Relaxed structures from a DFT study of one NH3 molecule in amorphous sp²-bonded BN

They can include metastable forms, forms that only their symmetry keeps from distorting, and reference structures, such as a clean host or a free molecule. Many lattices were held, and may come from another functional. Learned potentials proposed many of the starting structures, and made any amorphous part.

A cell of the film with one added NH3 (66 B, 3 H and 67 N atoms), relaxed in r2SCAN+rVV10:
136
Lattice="11.0227 0.1181 -0.1076 0.1156 10.664 0.1568 -0.1071 0.159 11.0106" pbc="T T T"
N 5.833 4.432 0.097
B 5.767 10.08 0.181
N 8.456 3.998 0.337
B 9.546 4.966 0.329
B 2.38 1.009 0.428
N 10.776 2.877 0.366
B 9.227 2.769 0.476
N 3.334 4.361 0.521
N 8.618 1.45 0.638
H 2.154 6.122 0.624
N 8.197 7.717 0.556
B 7.098 4.525 0.819
B 4.645 4.989 0.777
N 2.5 7.072 0.79
N 2.116 2.314 0.976
H 1.692 7.669 1.018
B 7.785 9.019 1.102
B 10.267 9.392 1.065
B 3.585 9.653 1.249
N 6.39 9.422 1.303
B 0.713 2.157 1.371
N 8.908 9.79 1.403
B 2.744 3.502 1.524
N 9.672 5.825 1.518
N 4.764 6.129 1.584
B 8.781 7.026 1.646
N 2.502 10.565 1.563
B 8.851 0.48 1.722
N 7.106 5.319 2.012
B 3.604 7.062 1.981
N 4.12 8.544 2.002
B 5.542 8.562 2.143
N 0.385 9.425 2.065
B 6.042 6.307 2.209
B 1.186 10.62 2.207
B 10.909 5.871 2.408
N 0.46 1.25 2.455
B 8.413 5.573 2.742
N 0.475 7.012 2.838
B 11.054 8.541 2.93
N 2.68 3.737 2.993
N 8.576 7.074 3.049
N 6.201 7.55 2.992
N 9.291 0.537 3.11
N 0.209 4.413 3.055
B 10.353 1.512 3.27
N 2.946 6.594 3.267
B 10.036 3.89 3.534
B 1.441 3.854 3.699
N 8.801 4.571 3.727
B 1.7 7.103 3.672
B 7.458 7.633 3.729
B 3.67 3.782 4.073
N 10.225 2.593 4.221
N 10.455 8.968 4.19
B 9.539 10.089 4.29
N 4.478 4.932 4.448
B 3.784 6.215 4.376
N 1.522 7.781 4.918
N 3.571 2.741 5.119
N 1.324 3.514 5.158
B 8.689 4.864 5.157
N 7.555 7.986 5.161
B 0.173 8.143 5.325
B 0.026 2.993 5.427
N 8.767 10.205 5.526
B 5.332 4.666 5.601
N 3.751 7.027 5.577
B 4.787 2.304 5.719
N 5.838 3.283 5.717
N 9.235 6.139 5.68
B 7.651 9.322 5.771
B 2.577 7.781 5.879
B 7.168 2.864 5.986
B 2.481 3.058 5.992
N 8.17 3.899 6.073
B 8.079 6.998 6.068
N 7.392 1.452 6.228
B 6.264 0.517 6.347
B 8.64 0.707 6.269
N 4.895 0.973 6.318
N 10.488 3.181 6.642
N 5.567 5.699 6.586
B 4.77 6.923 6.569
N 10.931 7.848 6.573
B 10.234 6.537 6.676
N 6.649 9.772 6.703
B 9.207 3.657 7.053
N 2.355 8.404 7.205
N 9.739 0.856 7.266
B 10.659 1.958 7.406
N 2.666 3.047 7.463
N 7.529 6.781 7.455
N 4.842 8.09 7.497
B 6.618 5.646 7.626
B 4.347 0.728 7.665
B 1.004 8.078 7.651
B 6.118 8.808 7.689
B 3.659 8.891 7.751
N 10.498 5.907 7.949
B 3.921 3.072 8.314
N 0.681 1.871 8.45
N 3.86 10.239 8.426
B 1.591 3.013 8.487
N 9.001 3.877 8.472
N 4.723 1.879 8.579
B 7.911 7.609 8.607
N 6.583 4.665 8.74
B 9.857 10.852 8.727
B 9.905 4.936 8.825
B 10.477 7.049 8.858
N 7.03 8.737 8.87
B 7.623 3.677 8.989
N 0.554 7.909 9.045
B 1.011 0.746 9.24
N 4.079 4.194 9.233
B 5.968 1.648 9.314
N 9.129 7.416 9.338
B 7.428 10.041 9.411
N 0.141 10.382 9.445
N 7.183 2.37 9.487
N 8.633 10.735 9.483
N 1.573 3.819 9.697
B 5.452 4.454 9.685
B 0.143 8.992 9.89
B 3.497 10.603 9.857
N 6.369 0.32 10.038
N 2.245 0.729 10.029
B 2.924 4.202 10.141
N 10.41 5.14 10.242
B 7.85 1.209 10.266
B 0.285 3.88 10.529
B 9.174 8.031 10.6
H 2.806 7.553 10.921
N 10.361 8.744 10.929
N 4.25 10.186 11.029

A cell of the film with one added NH3 (66 B, 3 H and 67 N atoms), relaxed in r2SCAN+rVV10:
136
Lattice="11.0227 0.1181 -0.1076 0.1156 10.664 0.1568 -0.1071 0.159 11.0106" pbc="T T T"
N 5.819 4.478 0.112
B 5.734 10.069 0.172
N 10.783 2.909 0.348
N 8.457 4.025 0.309
B 9.556 4.989 0.305
B 2.386 0.988 0.432
B 9.236 2.796 0.458
N 3.306 4.41 0.517
N 8.619 1.477 0.628
N 8.18 7.733 0.573
B 7.111 4.556 0.803
B 4.614 5.013 0.802
N 2.132 2.309 0.932
B 10.239 9.428 1.05
B 7.768 9.036 1.114
B 3.542 9.58 1.243
B 0.726 2.169 1.337
N 6.364 9.429 1.305
N 8.877 9.819 1.411
B 2.713 3.525 1.501
N 9.691 5.838 1.505
B 8.799 7.043 1.643
N 2.526 10.551 1.597
B 8.847 0.512 1.719
N 4.786 6.066 1.72
N 7.145 5.311 2.021
N 4.101 8.435 1.964
N 0.345 9.481 2.046
H 5.265 3.182 2.107
B 5.554 8.528 2.106
B 1.181 10.637 2.196
B 6.098 6.288 2.253
B 3.797 7.015 2.28
N 0.472 1.276 2.427
B 10.952 5.906 2.376
B 8.472 5.572 2.731
N 0.503 7.058 2.807
H 4.761 1.8 2.872
B 11.061 8.578 2.897
N 5.056 2.77 3.022
N 2.69 3.719 2.963
N 8.61 7.072 3.049
N 6.243 7.563 2.979
N 9.295 0.584 3.104
N 0.249 4.466 3.052
B 10.377 1.547 3.258
N 2.922 6.545 3.301
H 5.939 2.768 3.543
B 10.096 3.918 3.524
B 1.499 3.911 3.692
N 8.833 4.556 3.712
B 1.69 7.15 3.664
B 7.502 7.643 3.729
B 3.877 3.553 3.888
N 10.294 2.622 4.213
N 10.457 8.998 4.164
B 9.545 10.122 4.275
N 4.461 4.869 4.492
B 3.723 6.084 4.458
N 1.533 7.85 4.894
N 3.575 2.647 5.101
B 8.686 4.84 5.143
N 1.374 3.589 5.154
N 7.58 7.99 5.154
B 0.173 8.178 5.304
B 0.086 3.039 5.423
N 8.772 10.223 5.511
B 5.295 4.633 5.64
N 3.698 6.96 5.617
N 9.21 6.118 5.676
B 4.761 2.249 5.778
N 5.809 3.246 5.794
B 7.67 9.322 5.768
B 2.562 7.776 5.886
B 7.151 2.843 6.035
B 2.524 3.077 5.961
N 8.165 3.868 6.058
B 8.069 6.99 6.069
B 8.644 0.712 6.271
N 7.383 1.432 6.26
B 6.269 0.484 6.389
N 4.896 0.922 6.37
N 10.926 7.843 6.537
N 10.517 3.204 6.633
N 5.547 5.683 6.613
B 4.738 6.892 6.593
B 10.223 6.539 6.653
N 6.67 9.741 6.711
B 9.217 3.648 7.035
N 2.34 8.399 7.208
N 9.742 0.878 7.261
B 10.681 1.971 7.391
N 2.687 3.072 7.448
N 7.504 6.803 7.454
N 4.829 8.08 7.492
B 6.603 5.655 7.637
B 0.983 8.081 7.641
B 4.332 0.699 7.708
B 6.119 8.773 7.689
B 3.644 8.871 7.764
N 10.473 5.921 7.931
B 3.918 3.078 8.319
N 0.708 1.874 8.431
B 1.607 3.031 8.466
N 8.994 3.869 8.454
N 3.838 10.21 8.452
N 4.698 1.871 8.607
B 7.897 7.614 8.619
B 9.845 10.874 8.723
N 6.585 4.68 8.758
B 9.892 4.941 8.801
B 10.457 7.048 8.861
N 7.012 8.736 8.891
B 7.618 3.682 8.988
N 0.509 7.928 9.026
B 1.005 0.748 9.235
N 4.083 4.2 9.241
B 5.947 1.651 9.328
N 9.105 7.4 9.353
B 7.41 10.048 9.416
N 0.121 10.4 9.442
N 7.163 2.379 9.493
N 8.61 10.755 9.473
N 1.574 3.845 9.674
B 5.443 4.473 9.691
B 0.123 9.004 9.886
B 3.462 10.553 9.873
N 6.342 0.321 10.045
N 2.223 0.688 10.045
B 2.914 4.247 10.132
N 10.403 5.16 10.212
B 7.845 1.224 10.261
B 0.291 3.912 10.504
B 9.15 8.045 10.602
N 10.319 8.78 10.914
N 4.223 10.13 11.04

A cell of the film with one added NH3 (66 B, 3 H and 67 N atoms), relaxed in r2SCAN+rVV10:
136
Lattice="11.0227 0.1181 -0.1076 0.1156 10.664 0.1568 -0.1071 0.159 11.0106" pbc="T T T"
N 5.809 4.487 0.102
B 5.75 10.054 0.145
N 10.761 2.916 0.347
N 8.435 4.025 0.305
B 9.534 4.984 0.316
B 2.369 0.983 0.399
B 9.221 2.798 0.457
N 3.307 4.397 0.529
N 8.617 1.476 0.629
N 8.227 7.752 0.558
B 7.091 4.557 0.803
B 4.615 5.002 0.809
N 2.103 2.306 0.925
B 7.821 9.056 1.1
B 10.344 9.445 1.083
B 3.564 9.622 1.217
B 0.695 2.155 1.343
N 6.398 9.43 1.282
N 8.942 9.823 1.403
B 2.718 3.493 1.491
N 9.671 5.825 1.518
N 2.555 10.581 1.536
B 8.81 7.056 1.64
B 8.878 0.51 1.715
N 4.786 6.106 1.68
N 7.136 5.34 2.003
N 4.118 8.493 1.996
B 5.581 8.56 2.11
N 0.417 9.503 2.116
B 6.096 6.317 2.225
B 3.81 7.057 2.24
B 10.927 5.88 2.381
N 0.472 1.342 2.476
B 1.353 10.633 2.519
B 8.451 5.591 2.724
N 0.484 7.028 2.794
B 11.068 8.57 2.902
N 2.664 3.696 2.976
N 8.61 7.097 3.043
N 6.239 7.577 2.987
N 9.315 0.566 3.11
N 0.205 4.431 3.07
B 10.36 1.568 3.268
N 2.927 6.565 3.261
B 10.03 3.915 3.548
B 1.667 7.095 3.647
B 1.425 3.826 3.684
N 8.792 4.59 3.726
B 7.502 7.654 3.729
H 2.812 9.729 3.934
H 2.474 0.695 3.996
N 2.101 10.467 3.972
B 3.637 3.714 4.061
N 10.465 8.974 4.187
N 10.186 2.621 4.251
B 9.55 10.11 4.278
B 3.732 6.131 4.411
N 4.425 4.87 4.478
H 1.497 10.272 4.775
N 1.489 7.715 4.918
N 3.544 2.649 5.088
N 1.321 3.485 5.152
B 8.665 4.862 5.155
N 7.574 7.99 5.162
B 0.139 8.11 5.318
B 0.004 3.014 5.44
N 8.774 10.22 5.514
B 5.302 4.631 5.623
N 3.716 6.975 5.583
B 4.77 2.257 5.712
N 5.802 3.254 5.74
N 9.217 6.13 5.69
B 7.672 9.325 5.77
B 2.541 7.721 5.891
B 7.144 2.852 5.998
B 2.472 3.029 5.989
N 8.139 3.894 6.069
B 8.072 6.997 6.079
N 7.379 1.443 6.235
B 8.641 0.72 6.263
N 4.886 0.928 6.303
B 6.266 0.495 6.35
N 5.564 5.685 6.577
B 4.76 6.9 6.563
N 10.907 7.848 6.574
N 10.475 3.219 6.655
B 10.215 6.535 6.685
N 6.664 9.757 6.703
B 9.18 3.669 7.054
N 2.341 8.392 7.184
N 9.736 0.879 7.257
B 10.649 1.987 7.41
N 2.666 3.053 7.452
N 7.514 6.791 7.465
N 4.839 8.079 7.465
B 6.609 5.65 7.631
B 4.341 0.707 7.658
B 0.984 8.075 7.651
B 6.124 8.787 7.683
B 3.653 8.873 7.73
N 10.481 5.912 7.95
B 3.915 3.064 8.316
N 0.679 1.887 8.444
N 3.849 10.216 8.401
B 1.584 3.035 8.485
N 8.974 3.889 8.47
N 4.717 1.867 8.561
B 7.916 7.621 8.621
N 6.563 4.676 8.747
B 9.859 10.856 8.716
B 9.882 4.946 8.821
B 10.486 7.042 8.88
N 7.021 8.739 8.876
B 7.603 3.688 9
N 0.561 7.904 9.044
B 1.015 0.744 9.213
N 4.067 4.184 9.24
B 5.957 1.644 9.307
N 9.141 7.452 9.341
B 7.425 10.05 9.405
N 0.148 10.377 9.405
N 7.164 2.377 9.49
N 8.63 10.748 9.475
N 1.559 3.854 9.682
B 5.429 4.472 9.691
B 3.479 10.552 9.835
B 0.175 8.993 9.894
N 6.353 0.317 10.023
N 2.25 0.706 9.995
B 2.906 4.239 10.143
N 10.387 5.175 10.226
B 7.851 1.224 10.264
B 0.274 3.918 10.517
B 9.209 8.076 10.605
N 10.398 8.778 10.944
N 4.24 10.097 10.987

A cell of the film with one added NH3 (66 B, 3 H and 67 N atoms), relaxed in r2SCAN+rVV10:
136
Lattice="11.0227 0.1181 -0.1076 0.1156 10.664 0.1568 -0.1071 0.159 11.0106" pbc="T T T"
N 5.782 4.444 0.143
B 5.676 10.029 0.192
B 9.5 4.951 0.346
N 10.738 2.872 0.404
N 8.411 3.98 0.361
B 2.345 0.961 0.483
B 9.188 2.754 0.51
N 3.277 4.359 0.574
N 8.123 7.696 0.59
N 8.577 1.432 0.674
B 7.061 4.511 0.851
B 4.587 4.952 0.854
N 2.091 2.274 1.011
B 7.712 8.997 1.134
B 10.183 9.379 1.092
N 6.308 9.386 1.318
B 3.484 9.541 1.258
B 0.68 2.135 1.395
N 8.822 9.772 1.449
N 9.64 5.814 1.534
B 2.7 3.478 1.56
N 2.458 10.501 1.616
N 4.743 6.033 1.746
B 8.742 7.015 1.667
B 8.795 0.463 1.764
N 4.048 8.403 1.981
N 7.102 5.294 2.051
B 5.502 8.496 2.128
N 0.283 9.433 2.097
B 1.122 10.589 2.225
B 6.052 6.262 2.278
B 3.753 6.984 2.286
B 10.9 5.87 2.401
N 0.416 1.225 2.468
B 8.418 5.557 2.765
N 0.452 7.014 2.848
B 10.999 8.529 2.944
N 2.647 3.692 3.034
N 6.184 7.537 3.014
N 0.196 4.425 3.066
N 8.558 7.063 3.074
N 9.247 0.522 3.151
B 10.319 1.496 3.296
N 2.88 6.529 3.325
B 10.032 3.888 3.545
B 1.411 3.87 3.739
N 8.79 4.553 3.746
B 1.639 7.109 3.698
B 7.445 7.621 3.758
B 3.618 3.714 4.12
N 10.227 2.598 4.212
N 10.404 8.941 4.217
B 9.489 10.071 4.323
N 4.42 4.867 4.515
B 3.697 6.113 4.469
N 1.478 7.785 4.942
H 2.091 0.831 4.981
N 3.509 2.684 5.17
N 1.29 3.571 5.204
B 8.649 4.82 5.175
N 7.516 7.956 5.189
H 1.006 10.382 5.215
B 0.023 2.934 5.447
B 0.115 8.108 5.352
N 1.293 0.52 5.542
N 3.668 6.951 5.642
N 8.723 10.175 5.564
B 5.28 4.611 5.664
N 9.173 6.099 5.71
B 4.731 2.255 5.774
N 5.784 3.232 5.775
B 7.61 9.289 5.805
B 2.512 7.738 5.928
B 7.122 2.816 6.027
B 2.424 3.065 6.042
N 8.13 3.844 6.083
B 8.026 6.961 6.099
B 8.593 0.664 6.327
N 7.341 1.406 6.283
H 1.681 0.147 6.41
B 6.214 0.471 6.396
N 4.839 0.922 6.367
N 5.511 5.654 6.637
B 4.705 6.869 6.625
N 10.881 7.8 6.595
N 10.447 3.103 6.653
B 10.175 6.495 6.703
N 6.6 9.725 6.736
B 9.173 3.592 7.063
N 9.681 0.807 7.33
N 2.295 8.356 7.251
B 10.631 1.894 7.431
N 2.609 3.035 7.509
N 7.468 6.757 7.485
N 4.786 8.051 7.529
B 4.286 0.691 7.715
B 6.569 5.614 7.671
B 0.937 8.03 7.694
B 6.07 8.76 7.721
B 3.6 8.843 7.796
N 10.433 5.866 7.972
B 3.861 3.048 8.365
N 0.628 1.843 8.507
B 1.535 2.99 8.539
N 8.948 3.82 8.484
N 3.782 10.2 8.46
N 4.657 1.848 8.622
B 7.857 7.576 8.645
N 6.538 4.635 8.784
B 9.843 4.887 8.839
B 9.798 10.818 8.789
B 10.417 6.99 8.91
N 6.974 8.704 8.909
B 7.572 3.635 9.017
N 0.475 7.871 9.079
B 0.947 0.72 9.304
N 4.032 4.169 9.284
B 5.903 1.614 9.356
N 9.063 7.363 9.381
N 7.12 2.336 9.53
B 7.362 10.011 9.455
N 0.086 10.349 9.503
N 8.566 10.705 9.543
N 1.526 3.803 9.742
B 5.401 4.439 9.731
B 0.087 8.951 9.939
B 3.412 10.539 9.895
N 6.283 0.28 10.067
N 2.188 0.686 10.084
B 2.872 4.205 10.191
B 7.802 1.185 10.308
N 10.349 5.118 10.251
B 0.24 3.874 10.562
B 9.102 8.005 10.632
N 10.274 8.727 10.96
N 4.164 10.088 11.053

A cell of the film with one added NH3 (66 B, 3 H and 67 N atoms), relaxed in r2SCAN+rVV10:
136
Lattice="11.0227 0.1181 -0.1076 0.1156 10.664 0.1568 -0.1071 0.159 11.0106" pbc="T T T"
N 5.899 4.549 0.077
N 10.893 3.1 0.331
N 8.554 4.137 0.269
B 9.627 5.133 0.258
B 2.427 1.019 0.397
B 9.365 2.946 0.427
N 8.84 1.58 0.53
N 3.397 4.447 0.524
N 8.22 7.789 0.596
B 7.185 4.632 0.77
B 4.706 5.044 0.802
N 2.223 2.351 0.913
B 7.774 9.11 1.047
B 10.257 9.469 0.971
N 6.346 9.436 1.179
B 3.522 9.575 1.208
B 0.813 2.272 1.289
N 8.892 9.902 1.316
B 2.83 3.542 1.495
N 9.784 5.942 1.473
B 8.955 0.582 1.629
N 2.533 10.578 1.559
N 4.862 6.119 1.701
B 8.857 7.121 1.657
N 7.221 5.388 1.987
N 4.122 8.479 1.98
N 0.341 9.534 2.001
B 5.583 8.586 2.061
B 1.195 10.691 2.135
B 6.173 6.362 2.215
N 0.503 1.355 2.341
B 3.861 7.054 2.255
B 11.026 5.973 2.365
B 8.519 5.638 2.724
N 0.577 7.122 2.814
N 6.305 7.64 2.946
N 9.378 0.617 3.018
N 2.752 3.727 2.975
N 0.306 4.519 3.036
B 0.097 8.528 2.99
N 8.674 7.127 3.065
B 10.431 1.603 3.193
N 2.982 6.565 3.275
B 10.142 3.966 3.494
B 1.776 7.22 3.644
B 1.522 3.918 3.68
N 8.888 4.609 3.679
B 7.545 7.693 3.719
B 3.706 3.734 4.081
N 10.327 2.661 4.169
N 10.553 9.061 4.175
B 9.59 10.168 4.207
B 3.803 6.161 4.419
N 4.491 4.898 4.483
N 1.661 7.949 4.862
N 3.593 2.694 5.123
N 1.397 3.596 5.145
B 8.715 4.877 5.109
N 7.592 8.025 5.158
B 0.29 8.177 5.286
B 0.095 3.068 5.403
N 8.736 10.304 5.38
B 5.349 4.655 5.631
N 3.816 7.026 5.574
B 4.807 2.278 5.747
N 9.221 6.153 5.654
B 7.649 9.386 5.689
N 5.837 3.281 5.76
B 2.663 7.812 5.872
B 7.175 2.882 5.983
B 2.517 3.075 5.998
N 8.191 3.905 6.022
B 8.093 7.019 6.077
B 8.691 0.808 6.16
N 7.409 1.484 6.215
B 6.313 0.535 6.388
N 4.937 0.953 6.352
N 10.545 3.275 6.602
N 5.619 5.707 6.582
B 10.276 6.48 6.624
B 4.836 6.934 6.574
N 0.069 7.574 6.591
N 6.751 9.787 6.75
H 10.027 9.27 6.909
B 9.23 3.647 6.995
N 9.769 0.981 7.156
N 2.418 8.318 7.238
B 10.661 2.047 7.398
N 2.686 3.057 7.472
N 7.562 6.788 7.476
N 4.917 8.106 7.495
H 8.502 9.413 7.525
B 6.665 5.64 7.617
B 4.347 0.72 7.691
B 1.09 7.905 7.67
B 6.206 8.8 7.732
B 3.705 8.871 7.763
N 9.493 9.352 7.764
N 10.499 5.823 7.881
B 3.949 3.075 8.33
H 9.635 8.503 8.304
N 9 3.8 8.437
N 3.809 10.233 8.397
N 0.637 1.951 8.505
B 1.611 3.05 8.5
B 9.857 10.647 8.512
N 4.728 1.883 8.596
N 6.621 4.652 8.716
B 9.891 4.864 8.717
B 7.921 7.518 8.713
N 7.115 8.718 8.924
B 7.617 3.637 8.96
B 10.573 6.72 9.071
N 0.574 7.751 9.057
B 0.976 0.756 9.219
N 4.14 4.215 9.231
B 5.979 1.575 9.334
N 0.23 10.304 9.288
N 7.2 2.348 9.515
N 9.114 7.219 9.46
B 7.444 10.106 9.459
N 8.655 10.86 9.488
N 1.652 3.927 9.672
B 5.499 4.493 9.674
B 0.224 8.927 9.821
B 3.408 10.534 9.821
N 2.224 0.739 10.012
N 6.288 10.841 9.985
B 2.998 4.287 10.136
N 10.486 5.309 10.111
B 8.18 1.385 10.159
B 0.398 4.046 10.466
B 9.187 8.018 10.618
N 10.347 8.802 10.845
N 4.134 10.018 10.962
B 5.547 10.131 11.02

A cell of the film with one added NH3 (66 B, 3 H and 67 N atoms), relaxed in r2SCAN+rVV10:
136
Lattice="10.7095 0.0371 0.2202 0.0365 11.1966 -0.1122 0.2202 -0.1127 10.8775" pbc="T T T"
N 5.816 3.19 0.233
N 3.962 1.348 0.302
N 2.558 7.05 0.327
N 6.758 0.844 0.433
N 1.94 4.629 0.436
B 6.946 2.341 0.482
B 5.647 4.648 0.484
B 9.221 7.589 0.521
B 3.529 8.07 0.512
B 9.788 3.106 0.565
B 3.11 5.673 0.682
N 10.363 1.692 0.841
N 8.22 2.985 0.782
N 5.912 9.707 0.889
B 9.802 9.923 0.876
N 8.553 6.436 1.194
N 10.046 8.512 1.246
B 2.148 3.548 1.315
B 6.582 11 1.293
N 3.58 3.212 1.531
B 0.692 1.573 1.557
B 3.733 1.717 1.623
N 6.448 5.093 1.663
B 7.166 6.359 1.722
N 4.288 7.998 1.743
B 5.646 8.497 1.706
B 9.623 5.7 1.826
N 9.775 4.186 1.877
B 8.386 3.547 2.035
N 9.582 10.695 2.095
N 1.161 0.357 2.209
N 1.164 2.869 2.155
N 3.537 5.596 2.184
N 6.627 7.565 2.4
B 10.703 7.978 2.447
B 4.05 4.305 2.454
B 0.112 3.736 2.584
N 10.608 6.491 2.575
N 7.17 11.147 2.647
B 3.737 6.943 2.653
N 3.593 0.944 2.81
B 6.389 4.166 2.837
B 8.39 10.418 2.854
B 10.665 11.077 2.895
B 2.359 0.276 3.046
N 0.926 8.62 3.167
N 7.611 3.493 3.279
N 5.11 3.913 3.388
B 0.309 5.834 3.585
B 6.003 7.614 3.727
B 1.698 7.638 3.933
B 1.052 9.917 3.863
B 6.708 0.525 4.003
B 4.352 1.163 4.041
N 3.093 7.385 3.955
N 8.507 9.594 4.048
N 10.77 4.457 4.079
N 2.314 10.617 4.088
N 6.11 8.949 4.285
N 10.622 10.833 4.374
N 5.345 0.17 4.469
B 7.999 2.747 4.516
N 5.256 6.624 4.497
N 0.854 6.677 4.622
B 4.687 3.541 4.725
B 5.149 9.933 4.671
B 7.456 8.976 4.777
N 7.676 1.382 4.866
N 4.052 2.283 4.924
B 9.387 10.328 4.898
B 3.962 7.083 5.037
B 10.069 4.347 5.301
B 3.083 10.698 5.301
B 5.809 5.644 5.363
N 4.005 9.591 5.454
N 8.773 3.59 5.561
N 4.933 4.493 5.8
N 7.187 5.843 5.791
B 0.469 6.402 5.92
N 7.771 8.408 6.113
B 8.205 0.849 6.228
B 3.549 1.892 6.215
N 8.797 10.674 6.21
B 7.802 4.636 6.282
N 3.119 0.505 6.45
N 10.503 5.224 6.401
N 3.738 7.359 6.505
H 0.969 8.385 6.45
B 7.534 7.07 6.624
B 3.764 8.823 6.635
B 8.372 9.463 6.943
B 4.221 4.217 7.042
N 0.707 7.532 6.953
B 8.88 3.069 7.188
N 8.32 1.723 7.341
N 3.643 2.876 7.251
N 7.922 4.261 7.615
B 10.345 4.63 7.708
H 1.507 7.423 7.688
H 10.571 7.825 7.703
B 3.443 11.116 7.656
N 10.292 3.228 7.792
B 3.586 6.602 7.778
N 3.483 9.621 7.844
N 7.872 6.82 8.018
N 4.022 5.248 8.098
B 8.368 5.469 8.26
N 8.764 9.13 8.318
B 8.661 1.123 8.604
B 3.653 2.332 8.588
N 9.729 5.445 8.713
N 3.567 0.877 8.825
N 2.811 7.42 8.773
B 8.605 7.798 8.812
N 7.853 0.01 9.047
B 3.453 8.755 9.028
B 10.373 2.813 9.176
B 8.905 10.205 9.307
N 9.745 1.516 9.449
B 4.284 4.631 9.454
N 4.068 3.221 9.612
B 10.321 6.343 9.575
N 5.509 10.756 9.623
N 0.959 5.987 9.779
B 2.15 6.818 9.944
B 6.765 0.157 9.984
B 4.345 0.484 9.975
N 9.45 7.466 9.957
N 10.796 3.601 10.311
B 1.062 4.642 10.38
N 4.042 8.944 10.359
N 9.788 10.476 10.474
B 5.24 9.739 10.595
B 10.025 0.756 10.66
N 4.76 5.266 10.693
B 4.593 2.681 10.883

A cell of the film with one added NH3 (66 B, 3 H and 67 N atoms), relaxed in r2SCAN+rVV10:
136
Lattice="10.7095 0.0371 0.2202 0.0365 11.1966 -0.1122 0.2202 -0.1127 10.8775" pbc="T T T"
N 2.154 4.243 0.072
N 4.462 5.31 0.138
N 5.916 3.232 0.21
N 4 1.571 0.302
N 6.768 0.849 0.407
N 2.637 7.04 0.392
B 9.389 7.415 0.392
B 6.999 2.311 0.523
B 9.754 3.059 0.622
B 5.704 4.64 0.629
B 3.491 8.166 0.653
N 10.32 1.612 0.827
N 5.911 9.732 0.844
B 9.833 9.782 0.837
N 8.231 2.922 0.916
B 3.465 5.981 1.024
N 8.622 6.359 1.115
N 10.12 8.38 1.198
B 2.299 3.489 1.279
B 6.647 10.969 1.252
B 0.718 1.499 1.457
B 3.819 1.893 1.7
N 6.517 5.149 1.726
B 7.257 6.414 1.704
B 5.674 8.534 1.685
N 3.609 3.333 1.911
N 9.799 4.132 1.947
B 9.606 5.649 1.931
N 4.317 8.061 1.87
N 1.213 2.794 1.979
N 9.673 10.527 2.078
N 1.216 0.306 2.154
B 8.422 3.443 2.177
N 6.732 7.658 2.348
N 3.493 5.709 2.445
B 0.251 3.693 2.5
B 10.6 7.922 2.568
N 7.282 11.053 2.576
B 4.064 4.404 2.737
N 3.621 0.994 2.816
N 10.45 6.46 2.81
B 8.47 10.296 2.839
B 10.719 11.015 2.835
B 6.447 4.279 2.939
B 2.425 0.23 2.999
B 3.87 7.016 3.039
N 7.612 3.466 3.376
N 0.758 8.563 3.362
N 5.22 4.115 3.576
B 6.037 7.773 3.649
N 0.394 4.324 3.763
B 0.297 5.774 3.783
B 6.82 0.454 3.921
B 1.02 9.911 3.922
B 4.411 1.242 4.072
N 2.971 7.662 4.135
N 8.579 9.537 4.077
N 2.316 10.609 4.081
B 1.569 7.611 4.155
N 5.426 0.225 4.339
N 5.05 6.868 4.254
N 6.161 9.041 4.294
H 1.712 1.942 4.445
N 10.612 10.908 4.353
H 0.213 1.316 4.645
B 7.372 2.696 4.619
B 5.22 10.063 4.675
N 7.735 1.255 4.836
B 7.487 9 4.818
B 0.663 3.609 4.936
N 0.955 6.494 4.862
B 9.392 10.346 4.92
N 0.85 2.109 4.991
N 4.136 2.324 5
B 5.085 3.577 5
B 3.923 7.518 5.124
B 5.384 5.835 5.294
B 3.061 10.794 5.327
N 4.114 9.843 5.543
N 6.524 3.387 5.573
N 4.462 4.777 5.765
H 1.06 1.835 5.963
B 1.494 5.668 5.969
N 6.677 5.924 5.983
N 0.88 4.36 6.084
N 7.707 8.423 6.142
B 8.154 0.825 6.203
B 3.442 2.014 6.202
B 7.137 4.519 6.198
N 8.815 10.662 6.243
N 2.939 0.617 6.478
B 7.441 7.047 6.596
N 3.898 7.705 6.592
B 3.455 4.528 6.713
B 3.892 9.125 6.767
N 8.39 4.322 6.913
N 2.507 5.716 7.014
B 8.382 9.421 6.969
N 3.242 3.078 7.197
N 8.255 1.732 7.339
B 8.929 3.023 7.291
B 0.168 4.257 7.292
B 3.04 6.979 7.5
B 8.931 5.473 7.627
B 3.277 0.082 7.816
N 10.287 3.04 7.839
N 8.222 6.705 7.776
N 3.435 9.812 7.954
N 10.286 5.475 8.121
N 8.775 9.055 8.34
B 3.534 2.522 8.499
B 8.553 1.061 8.594
B 8.852 7.665 8.666
N 3.505 1.074 8.822
N 2.754 7.557 8.822
N 7.792 11.115 8.897
B 3.369 8.873 9.12
B 10.269 2.718 9.24
B 10.595 6.211 9.294
B 8.835 10.121 9.308
N 9.566 1.469 9.517
N 4.23 3.334 9.464
N 5.383 10.854 9.663
N 1.112 5.825 9.796
N 9.666 7.21 9.799
B 6.698 0.153 9.965
B 4.264 0.629 9.978
B 2.234 6.773 9.963
N 10.678 3.576 10.316
B 3.748 4.357 10.327
B 1.111 4.473 10.266
N 3.934 9.054 10.479
N 9.704 10.391 10.484
B 4.887 2.629 10.563
B 5.153 9.827 10.638
B 9.908 0.675 10.692
